Relaxed surfaces of LaZnAsO (P4/nmm)

Miller indices refer to the conventional cell with roughly a = 4.1 Å, c = 9.0 Å. A slab's termination, or an adsorbate's site, needn't be the most stable one. Unless it was free, the lattice is the bulk crystal's, which may come from another functional.

A (102) slab (6 As, 6 La, 6 O and 6 Zn atoms), relaxed in r2SCAN+rVV10:
24
Lattice="4.0761 0 0 0 12.1629 0 0 0 23.2025" pbc="T T F"
O 3.057 11.444 7.886
Zn 3.057 5.333 8.122
As 3.057 2.867 8.266
La 1.019 0.189 8.626
La 3.057 9.227 8.603
As 1.019 6.558 8.662
Zn 1.019 3.927 9.322
O 1.019 10.105 9.341
Zn 3.057 2.655 10.812
O 3.057 8.764 10.87
As 3.057 0.157 11.295
La 3.057 6.454 11.491
La 1.019 9.676 11.712
As 1.019 3.81 11.907
O 1.019 7.366 12.332
Zn 1.019 1.312 12.391
Zn 3.057 0.04 13.88
O 3.057 6.025 13.862
As 3.057 9.572 14.541
La 3.057 3.778 14.576
La 1.019 6.903 14.599
As 1.019 1.1 14.937
Zn 1.019 10.797 15.08
O 1.019 4.686 15.317

A (102) slab with C added as an adsorbate (12 As, 1 C, 12 La, 12 O and 12 Zn atoms), relaxed in r2SCAN+rVV10 with the first 28 atoms held:
49
Lattice="8.1521 0 0 0 12.1629 0 0 0 23.2025" pbc="T T F"
O 3.057 11.444 6.636
O 7.133 11.444 6.636
Zn 3.057 5.333 6.872
Zn 7.133 5.333 6.872
As 3.057 2.867 7.016
As 7.133 2.867 7.016
La 1.019 0.189 7.376
La 5.095 0.189 7.376
As 1.019 6.558 7.412
As 5.095 6.558 7.412
La 3.057 9.227 7.353
La 7.133 9.227 7.353
Zn 1.019 3.927 8.072
Zn 5.095 3.927 8.072
O 1.019 10.105 8.091
O 5.095 10.105 8.091
Zn 3.057 2.655 9.562
Zn 7.133 2.655 9.562
O 3.057 8.764 9.62
O 7.133 8.764 9.62
As 3.057 0.157 10.045
As 7.133 0.157 10.045
La 3.057 6.454 10.241
La 7.133 6.454 10.241
La 1.019 9.676 10.462
La 5.095 9.676 10.462
As 1.019 3.81 10.657
As 5.095 3.81 10.657
Zn 1.032 1.309 11.14
Zn 5.099 1.325 11.138
O 5.102 7.341 11.057
O 1.023 7.396 11.088
Zn 3.09 0.008 12.629
Zn 7.201 0.039 12.593
O 3.069 6.001 12.608
O 7.13 6.007 12.608
As 3.169 9.544 13.168
As 6.964 9.62 13.209
La 3.075 3.76 13.338
La 7.16 3.766 13.333
La 5.109 6.86 13.341
La 1.036 6.872 13.389
As 1.098 1.039 13.703
As 5.167 1.218 13.684
Zn 5.147 11.013 13.816
O 1.034 4.627 14.087
O 5.11 4.663 14.076
Zn 0.756 10.857 14.309
C 1.826 9.233 14.403

A (102) slab with C added as an adsorbate (12 As, 1 C, 12 La, 12 O and 12 Zn atoms), relaxed in r2SCAN+rVV10 with the first 28 atoms held:
49
Lattice="8.1521 0 0 0 12.1629 0 0 0 23.2025" pbc="T T F"
O 3.057 11.444 6.636
O 7.133 11.444 6.636
Zn 3.057 5.333 6.872
Zn 7.133 5.333 6.872
As 3.057 2.867 7.016
As 7.133 2.867 7.016
La 1.019 0.189 7.376
La 5.095 0.189 7.376
As 1.019 6.558 7.412
As 5.095 6.558 7.412
La 3.057 9.227 7.353
La 7.133 9.227 7.353
Zn 1.019 3.927 8.072
Zn 5.095 3.927 8.072
O 1.019 10.105 8.091
O 5.095 10.105 8.091
Zn 3.057 2.655 9.562
Zn 7.133 2.655 9.562
O 3.057 8.764 9.62
O 7.133 8.764 9.62
As 3.057 0.157 10.045
As 7.133 0.157 10.045
La 3.057 6.454 10.241
La 7.133 6.454 10.241
La 1.019 9.676 10.462
La 5.095 9.676 10.462
As 1.019 3.81 10.657
As 5.095 3.81 10.657
O 1.039 7.385 11.077
O 5.109 7.378 11.074
Zn 5.081 1.268 11.24
Zn 0.491 1.589 11.461
Zn 7.242 11.746 12.407
Zn 2.753 12.157 12.508
O 3.089 6.064 12.597
O 7.167 6.114 12.638
C 7.744 1.362 13.256
La 1.07 6.96 13.348
La 5.117 6.97 13.349
As 3.171 9.661 13.289
La 3.123 3.85 13.391
As 7.249 9.538 13.404
La 7.195 3.89 13.488
As 5.748 1.139 13.785
Zn 5.184 10.894 13.877
O 1.12 4.778 14.134
O 5.063 4.79 14.147
Zn 1.132 10.736 14.171
As 1.27 0.994 14.365

A (102) slab with C added as an adsorbate (12 As, 1 C, 12 La, 12 O and 12 Zn atoms), relaxed in r2SCAN+rVV10 with the first 28 atoms held:
49
Lattice="8.1521 0 0 0 12.1629 0 0 0 23.2025" pbc="T T F"
O 3.057 11.444 6.636
O 7.133 11.444 6.636
Zn 3.057 5.333 6.872
Zn 7.133 5.333 6.872
As 3.057 2.867 7.016
As 7.133 2.867 7.016
La 1.019 0.189 7.376
La 5.095 0.189 7.376
As 1.019 6.558 7.412
As 5.095 6.558 7.412
La 3.057 9.227 7.353
La 7.133 9.227 7.353
Zn 1.019 3.927 8.072
Zn 5.095 3.927 8.072
O 1.019 10.105 8.091
O 5.095 10.105 8.091
Zn 3.057 2.655 9.562
Zn 7.133 2.655 9.562
O 3.057 8.764 9.62
O 7.133 8.764 9.62
As 3.057 0.157 10.045
As 7.133 0.157 10.045
La 3.057 6.454 10.241
La 7.133 6.454 10.241
La 1.019 9.676 10.462
La 5.095 9.676 10.462
As 1.019 3.81 10.657
As 5.095 3.81 10.657
O 1.019 7.352 11.046
Zn 1.018 1.304 11.095
Zn 5.095 1.303 11.148
O 5.096 7.393 11.099
O 3.079 6.012 12.609
O 7.111 6.015 12.61
Zn 3.022 12.157 12.629
Zn 7.171 12.157 12.624
As 2.912 9.582 13.207
As 7.281 9.595 13.206
La 3.057 3.789 13.338
La 7.135 3.788 13.338
La 1.02 6.908 13.367
La 5.095 6.887 13.36
As 5.098 1.044 13.69
As 1.023 1.241 13.666
Zn 5.097 10.767 13.939
O 1.019 4.654 14.081
O 5.096 4.689 14.092
C 1.08 9.338 14.396
Zn 0.994 11.24 14.507

A (102) slab with C added as an adsorbate (12 As, 1 C, 12 La, 12 O and 12 Zn atoms), relaxed in r2SCAN+rVV10 with the first 28 atoms held:
49
Lattice="8.1521 0 0 0 12.1629 0 0 0 23.2025" pbc="T T F"
O 3.057 11.444 6.636
O 7.133 11.444 6.636
Zn 3.057 5.333 6.872
Zn 7.133 5.333 6.872
As 3.057 2.867 7.016
As 7.133 2.867 7.016
La 1.019 0.189 7.376
La 5.095 0.189 7.376
As 1.019 6.558 7.412
As 5.095 6.558 7.412
La 3.057 9.227 7.353
La 7.133 9.227 7.353
Zn 1.019 3.927 8.072
Zn 5.095 3.927 8.072
O 1.019 10.105 8.091
O 5.095 10.105 8.091
Zn 3.057 2.655 9.562
Zn 7.133 2.655 9.562
O 3.057 8.764 9.62
O 7.133 8.764 9.62
As 3.057 0.157 10.045
As 7.133 0.157 10.045
La 3.057 6.454 10.241
La 7.133 6.454 10.241
La 1.019 9.676 10.462
La 5.095 9.676 10.462
As 1.019 3.81 10.657
As 5.095 3.81 10.657
Zn 0.982 1.311 11.144
Zn 5.132 1.311 11.147
O 1.006 7.361 11.08
O 5.108 7.361 11.079
O 7.133 6.041 12.607
O 3.057 6.084 12.637
Zn 3.054 0.188 12.662
Zn 7.131 12.124 12.685
As 3.057 9.442 12.862
La 3.056 3.815 13.338
La 7.132 3.776 13.319
La 0.987 6.919 13.356
La 5.126 6.92 13.356
As 7.136 9.706 13.611
As 0.997 1.166 13.664
As 5.109 1.163 13.665
O 1.01 4.713 14.07
O 5.104 4.713 14.07
Zn 1.088 10.901 14.354
Zn 5.032 10.894 14.351
C 3.059 10.456 14.456

A (102) slab (12 As, 12 La, 12 O and 12 Zn atoms), relaxed in r2SCAN+rVV10 with the first 28 atoms held:
48
Lattice="8.1521 0 0 0 12.1629 0 0 0 23.2025" pbc="T T F"
O 3.057 11.444 6.636
O 7.133 11.444 6.636
Zn 3.057 5.333 6.872
Zn 7.133 5.333 6.872
As 3.057 2.867 7.016
As 7.133 2.867 7.016
La 1.019 0.189 7.376
La 5.095 0.189 7.376
As 1.019 6.558 7.412
As 5.095 6.558 7.412
La 3.057 9.227 7.353
La 7.133 9.227 7.353
Zn 1.019 3.927 8.072
Zn 5.095 3.927 8.072
O 1.019 10.105 8.091
O 5.095 10.105 8.091
Zn 3.057 2.655 9.562
Zn 7.133 2.655 9.562
O 3.057 8.764 9.62
O 7.133 8.764 9.62
As 3.057 0.157 10.045
As 7.133 0.157 10.045
La 3.057 6.454 10.241
La 7.133 6.454 10.241
La 1.019 9.676 10.462
La 5.095 9.676 10.462
As 1.019 3.81 10.657
As 5.095 3.81 10.657
Zn 1.018 1.316 11.141
Zn 5.095 1.316 11.144
O 1.018 7.366 11.081
O 5.095 7.366 11.082
Zn 3.055 0.036 12.624
Zn 7.131 0.035 12.624
O 3.056 6.024 12.608
O 7.132 6.025 12.61
La 3.057 3.777 13.322
La 7.133 3.777 13.322
La 1.019 6.905 13.348
La 5.094 6.904 13.349
As 3.057 9.57 13.283
As 7.134 9.57 13.283
As 1.017 1.101 13.683
As 5.094 1.099 13.686
Zn 1.018 10.798 13.829
Zn 5.095 10.796 13.83
O 1.017 4.686 14.064
O 5.094 4.686 14.064
